Relaxed structures: Ga(010) on TaN-ended TaN(10−11) (tungsten carbide structure)

The metal film is strained to fit the substrate, and the learned potential PET-MAD placed it. DFT then relaxed the substrate's upper half and the film's two nearest planes, with the rest of the film rigid.

The strained film alone (84 Ga atoms), relaxed in r2SCAN+rVV10:
84
Lattice="9.2614 -2.7372 0 2.9932 13.6862 0 0 0 30.2446" pbc="T T F"
Ga 7.986 4.667 14.616
Ga 1.632 3.173 14.81
Ga 6.333 8.705 14.933
Ga 4.242 2.19 15.015
Ga 4.209 6.673 15.041
Ga 7.536 11.255 14.993
Ga 9.86 2.939 15.217
Ga 8.796 -1.029 15.304
Ga 6.833 0.665 15.5
Ga 5.569 4.455 15.539
Ga 8.334 7.11 15.45
Ga 5.595 12.667 16.317
Ga 3.457 10.986 16.492
Ga 3.002 4.489 16.811
Ga 7.558 3.024 16.856
Ga 6.742 -1.802 16.963
Ga 4.79 0.156 16.995
Ga 2.068 1.59 17.022
Ga 6.27 6.61 17.016
Ga 2.163 6.958 16.982
Ga 10.323 7.573 17.031
Ga 4.218 8.476 17.047
Ga 8.544 9.513 16.977
Ga 3.071 13.471 16.957
Ga 9.248 0.978 17.072
Ga 9.091 5.209 17.132
Ga 6.013 10.239 17.151
Ga 5.037 2.754 17.627
Ga 7.51 -1.756 19.479
Ga 4.331 -0.129 19.479
Ga 8.727 0.653 19.479
Ga 2.646 1.763 19.479
Ga 7.043 2.545 19.479
Ga 3.863 4.172 19.479
Ga 8.26 4.954 19.479
Ga 2.178 6.065 19.479
Ga 6.575 6.847 19.479
Ga 10.972 7.629 19.479
Ga 3.395 8.474 19.479
Ga 7.792 9.256 19.479
Ga 6.107 11.148 19.479
Ga 2.927 12.775 19.479
Ga 2.132 -0.52 20.904
Ga 6.529 0.262 20.904
Ga 0.448 1.372 20.904
Ga 4.844 2.154 20.904
Ga 9.241 2.936 20.904
Ga 1.664 3.781 20.904
Ga 6.061 4.563 20.904
Ga 10.458 5.345 20.904
Ga 4.376 6.456 20.904
Ga 8.773 7.238 20.904
Ga 5.593 8.865 20.904
Ga 9.99 9.647 20.904
Ga 3.909 10.757 20.904
Ga 8.305 11.539 20.904
Ga 8.961 -1.498 23.261
Ga 2.88 -0.387 23.261
Ga 7.277 0.395 23.261
Ga 4.097 2.021 23.261
Ga 8.493 2.803 23.261
Ga 2.412 3.914 23.261
Ga 6.809 4.696 23.261
Ga 3.629 6.323 23.261
Ga 8.026 7.105 23.261
Ga 1.944 8.215 23.261
Ga 6.341 8.998 23.261
Ga 10.738 9.78 23.261
Ga 3.161 10.624 23.261
Ga 7.558 11.406 23.261
Ga 6.763 -1.889 24.685
Ga 5.078 0.004 24.685
Ga 9.475 0.786 24.685
Ga 1.898 1.63 24.685
Ga 6.295 2.412 24.685
Ga 4.61 4.305 24.685
Ga 9.007 5.087 24.685
Ga 1.43 5.932 24.685
Ga 5.827 6.714 24.685
Ga 10.224 7.496 24.685
Ga 4.143 8.606 24.685
Ga 8.539 9.389 24.685
Ga 5.359 11.015 24.685
Ga 3.675 12.908 24.685

The substrate's slab alone (60 N and 60 Ta atoms), relaxed in r2SCAN+rVV10:
120
Lattice="9.2614 -2.7372 0 2.9932 13.6862 0 0 0 30.2446" pbc="T T F"
Ta 7.384 -1.887 5.5
Ta 2.231 0.85 5.5
Ta 6.339 0.85 5.5
Ta 1.186 3.588 5.5
Ta 5.294 3.588 5.5
Ta 9.403 3.588 5.5
Ta 4.25 6.325 5.5
Ta 8.358 6.325 5.5
Ta 3.205 9.062 5.5
Ta 7.313 9.062 5.5
Ta 11.422 9.062 5.5
Ta 6.269 11.799 5.5
N 0.232 0.087 5.837
N 4.34 0.087 5.837
N 8.448 0.087 5.837
N 3.295 2.825 5.837
N 7.404 2.825 5.837
N 2.251 5.562 5.837
N 6.359 5.562 5.837
N 10.467 5.562 5.837
N 5.314 8.299 5.837
N 9.423 8.299 5.837
N 4.269 11.036 5.837
N 8.378 11.036 5.837
Ta 5.299 -1.114 7.373
Ta 9.407 -1.114 7.373
Ta 4.254 1.623 7.373
Ta 8.363 1.623 7.373
Ta 3.21 4.36 7.373
Ta 7.318 4.36 7.373
Ta 2.165 7.097 7.373
Ta 6.273 7.097 7.373
Ta 10.382 7.097 7.373
Ta 5.229 9.835 7.373
Ta 9.337 9.835 7.373
Ta 4.184 12.572 7.373
N 7.364 -1.894 7.665
N 2.211 0.843 7.665
N 6.319 0.843 7.665
N 1.166 3.58 7.665
N 5.274 3.58 7.665
N 9.383 3.58 7.665
N 4.23 6.318 7.665
N 8.338 6.318 7.665
N 3.185 9.055 7.665
N 7.293 9.055 7.665
N 11.402 9.055 7.665
N 6.248 11.792 7.665
Ta 3.204 -0.345 9.279
Ta 7.313 -0.345 9.279
Ta 2.16 2.392 9.279
Ta 6.268 2.392 9.279
Ta 10.377 2.392 9.279
Ta 5.224 5.13 9.279
Ta 9.332 5.13 9.279
Ta 4.179 7.867 9.279
Ta 8.287 7.867 9.279
Ta 3.134 10.604 9.279
Ta 7.242 10.604 9.279
Ta 11.351 10.604 9.279
N 5.259 -1.129 9.597
N 9.367 -1.129 9.597
N 4.214 1.608 9.597
N 8.322 1.608 9.597
N 3.169 4.346 9.597
N 7.278 4.346 9.597
N 2.125 7.083 9.597
N 6.233 7.083 9.597
N 10.341 7.083 9.597
N 5.188 9.82 9.597
N 9.297 9.82 9.597
N 4.144 12.557 9.597
Ta 1.105 0.423 11.195
Ta 5.213 0.423 11.195
Ta 9.322 0.423 11.195
Ta 4.169 3.16 11.195
Ta 8.277 3.16 11.195
Ta 3.124 5.898 11.195
Ta 7.232 5.898 11.195
Ta 2.079 8.635 11.195
Ta 6.188 8.635 11.195
Ta 10.296 8.635 11.195
Ta 5.143 11.372 11.195
Ta 9.251 11.372 11.195
N 3.166 -0.358 11.507
N 7.274 -0.358 11.507
N 2.121 2.38 11.507
N 6.229 2.38 11.507
N 10.338 2.38 11.507
N 5.184 5.117 11.507
N 9.293 5.117 11.507
N 4.14 7.854 11.507
N 8.248 7.854 11.507
N 3.095 10.591 11.507
N 7.203 10.591 11.507
N 11.312 10.591 11.507
Ta 8.35 -1.514 13.068
Ta 3.197 1.223 13.068
Ta 7.305 1.223 13.068
Ta 2.152 3.961 13.068
Ta 6.26 3.96 13.068
Ta 10.369 3.96 13.068
Ta 5.215 6.698 13.068
Ta 9.324 6.698 13.068
Ta 4.171 9.435 13.068
Ta 8.279 9.435 13.068
Ta 3.126 12.172 13.068
Ta 7.234 12.172 13.068
N 0.96 0.37 13.332
N 5.068 0.37 13.332
N 9.177 0.37 13.332
N 4.024 3.107 13.332
N 8.132 3.107 13.332
N 2.979 5.844 13.332
N 7.087 5.844 13.332
N 1.934 8.582 13.332
N 6.042 8.582 13.332
N 10.151 8.582 13.332
N 4.998 11.319 13.332
N 9.106 11.319 13.332

The strained film alone (84 Ga atoms), relaxed in r2SCAN+rVV10:
84
Lattice="9.2614 -2.7372 0 2.9932 13.6862 0 0 0 30.2446" pbc="T T F"
Ga 3.846 -0.352 15.244
Ga 8.242 0.43 15.244
Ga 3.378 3.95 15.244
Ga 7.775 4.732 15.244
Ga 2.91 8.251 15.244
Ga 7.307 9.033 15.244
Ga 11.704 9.815 15.244
Ga 0.689 1.244 15.26
Ga 5.086 2.026 15.26
Ga 9.483 2.808 15.26
Ga 4.618 6.327 15.26
Ga 9.015 7.109 15.26
Ga 4.15 10.628 15.26
Ga 8.547 11.41 15.26
Ga 7.777 -1.902 16.898
Ga 6.025 0.044 16.895
Ga 2.912 1.617 16.898
Ga 7.309 2.399 16.899
Ga 1.16 3.563 16.895
Ga 5.557 4.345 16.895
Ga 9.954 5.127 16.895
Ga 2.444 5.919 16.898
Ga 6.841 6.701 16.898
Ga 11.238 7.483 16.898
Ga 5.089 8.647 16.895
Ga 9.486 9.429 16.895
Ga 6.373 11.002 16.898
Ga 4.621 12.948 16.895
Ga 8.492 -1.729 19.339
Ga 5.312 -0.102 19.339
Ga 9.709 0.68 19.339
Ga 3.628 1.79 19.339
Ga 8.024 2.573 19.339
Ga 4.844 4.199 19.339
Ga 9.241 4.981 19.339
Ga 3.16 6.092 19.339
Ga 7.556 6.874 19.339
Ga 4.377 8.501 19.339
Ga 8.773 9.283 19.339
Ga 2.692 10.393 19.339
Ga 7.089 11.175 19.339
Ga 3.909 12.802 19.339
Ga 3.114 -0.493 20.764
Ga 7.511 0.289 20.764
Ga 1.429 1.399 20.764
Ga 5.826 2.182 20.764
Ga 10.223 2.964 20.764
Ga 2.646 3.808 20.764
Ga 7.043 4.59 20.764
Ga 5.358 6.483 20.764
Ga 9.755 7.265 20.764
Ga 2.178 8.11 20.764
Ga 6.575 8.892 20.764
Ga 10.972 9.674 20.764
Ga 4.89 10.784 20.764
Ga 9.287 11.566 20.764
Ga 3.861 -0.36 23.121
Ga 8.258 0.422 23.121
Ga 0.682 1.266 23.121
Ga 5.078 2.049 23.121
Ga 9.475 2.831 23.121
Ga 3.394 3.941 23.121
Ga 7.79 4.723 23.121
Ga 4.61 6.35 23.121
Ga 9.007 7.132 23.121
Ga 2.926 8.243 23.121
Ga 7.322 9.025 23.121
Ga 11.719 9.807 23.121
Ga 4.143 10.651 23.121
Ga 8.539 11.433 23.121
Ga 7.745 -1.862 24.546
Ga 6.06 0.031 24.546
Ga 2.88 1.658 24.546
Ga 7.277 2.44 24.546
Ga 1.195 3.55 24.546
Ga 5.592 4.332 24.546
Ga 9.989 5.114 24.546
Ga 2.412 5.959 24.546
Ga 6.809 6.741 24.546
Ga 11.206 7.523 24.546
Ga 5.124 8.634 24.546
Ga 9.521 9.416 24.546
Ga 6.341 11.042 24.546
Ga 4.656 12.935 24.546
